Relaxed surfaces of Nb5Te4 (I4/m)

Miller indices refer to the conventional cell with roughly a = 10.2 Å, c = 3.7 Å. A slab's termination, or an adsorbate's site, needn't be the most stable one. Unless it was free, the lattice is the bulk crystal's, which may come from another functional.

A (110) slab (10 Nb and 8 Te atoms), relaxed in r2SCAN:
18
Lattice="3.709 0 0 1.8545 7.3375 0 0 0 27.2075" pbc="T T F"
Te 1.855 5.942 7.379
Te 3.709 2.774 7.995
Nb 1.855 0.689 8.086
Nb 3.709 5.17 9.45
Nb 1.855 7.321 10.043
Nb 1.855 2.246 10.228
Te 1.855 4.821 11.596
Nb 3.709 6.905 12.268
Te 3.709 1.706 12.408
Te 3.709 5.631 14.8
Nb 3.709 0.433 14.939
Te 1.854 2.516 15.611
Nb 1.854 5.091 16.98
Nb 1.854 0.017 17.164
Nb 3.709 2.168 17.757
Nb 1.854 6.648 19.121
Te 3.709 4.564 19.212
Te 1.854 1.395 19.828

A (110) slab with H added as an adsorbate (1 H, 20 Nb and 16 Te atoms), relaxed in r2SCAN with the first 18 atoms held:
37
Lattice="7.418 0 0 1.8545 7.3375 0 0 0 27.2075" pbc="T T F"
Te 1.855 5.942 6.129
Te 5.564 5.942 6.129
Te 3.709 2.774 6.745
Te 7.418 2.774 6.745
Nb 1.855 0.689 6.836
Nb 5.564 0.689 6.836
Nb 3.709 5.17 8.2
Nb 7.418 5.17 8.2
Nb 1.855 7.321 8.793
Nb 5.564 7.321 8.793
Nb 1.855 2.246 8.978
Nb 5.564 2.246 8.978
Te 1.855 4.821 10.346
Te 5.564 4.821 10.346
Nb 3.709 6.905 11.018
Nb 7.418 6.905 11.018
Te 3.709 1.706 11.158
Te 7.418 1.706 11.158
Te 3.715 5.7 13.492
Te 7.431 5.626 13.574
Nb 3.756 0.48 13.733
Nb 7.378 0.459 13.722
Te 5.567 2.562 14.313
Te 1.861 2.566 14.405
Nb 2.055 5.101 15.652
Nb 5.407 5.115 15.658
Nb 1.863 0.102 15.901
Nb 7.423 7.322 15.954
Nb 3.841 2.17 16.49
Nb 7.282 2.232 16.506
Te 7.414 4.788 17.717
Te 3.751 4.534 17.948
Nb 5.354 6.79 17.902
Nb 2.082 6.76 17.993
Te 5.582 1.311 18.631
Te 1.83 1.619 18.574
H 2.152 6.321 19.745

A (110) slab (20 Nb and 16 Te atoms), relaxed in r2SCAN with the first 18 atoms held:
36
Lattice="7.418 0 0 1.8545 7.3375 0 0 0 27.2075" pbc="T T F"
Te 1.855 5.942 6.129
Te 5.564 5.942 6.129
Te 3.709 2.774 6.745
Te 7.418 2.774 6.745
Nb 1.855 0.689 6.836
Nb 5.564 0.689 6.836
Nb 3.709 5.17 8.2
Nb 7.418 5.17 8.2
Nb 1.855 7.321 8.793
Nb 5.564 7.321 8.793
Nb 1.855 2.246 8.978
Nb 5.564 2.246 8.978
Te 1.855 4.821 10.346
Te 5.564 4.821 10.346
Nb 3.709 6.905 11.018
Nb 7.418 6.905 11.018
Te 3.709 1.706 11.158
Te 7.418 1.706 11.158
Te 3.704 5.721 13.502
Te 7.417 5.575 13.573
Nb 7.31 0.445 13.691
Nb 3.813 0.458 13.718
Te 5.56 2.558 14.327
Te 1.86 2.535 14.394
Nb 2.04 5.113 15.684
Nb 5.385 5.104 15.679
Nb 1.817 0.085 15.889
Nb 7.448 7.273 15.966
Nb 3.83 2.089 16.491
Nb 7.277 2.151 16.517
Te 7.393 4.73 17.745
Nb 2.087 6.678 17.913
Nb 5.334 6.732 17.887
Te 3.749 4.462 18.011
Te 1.82 1.558 18.582
Te 5.582 1.231 18.662
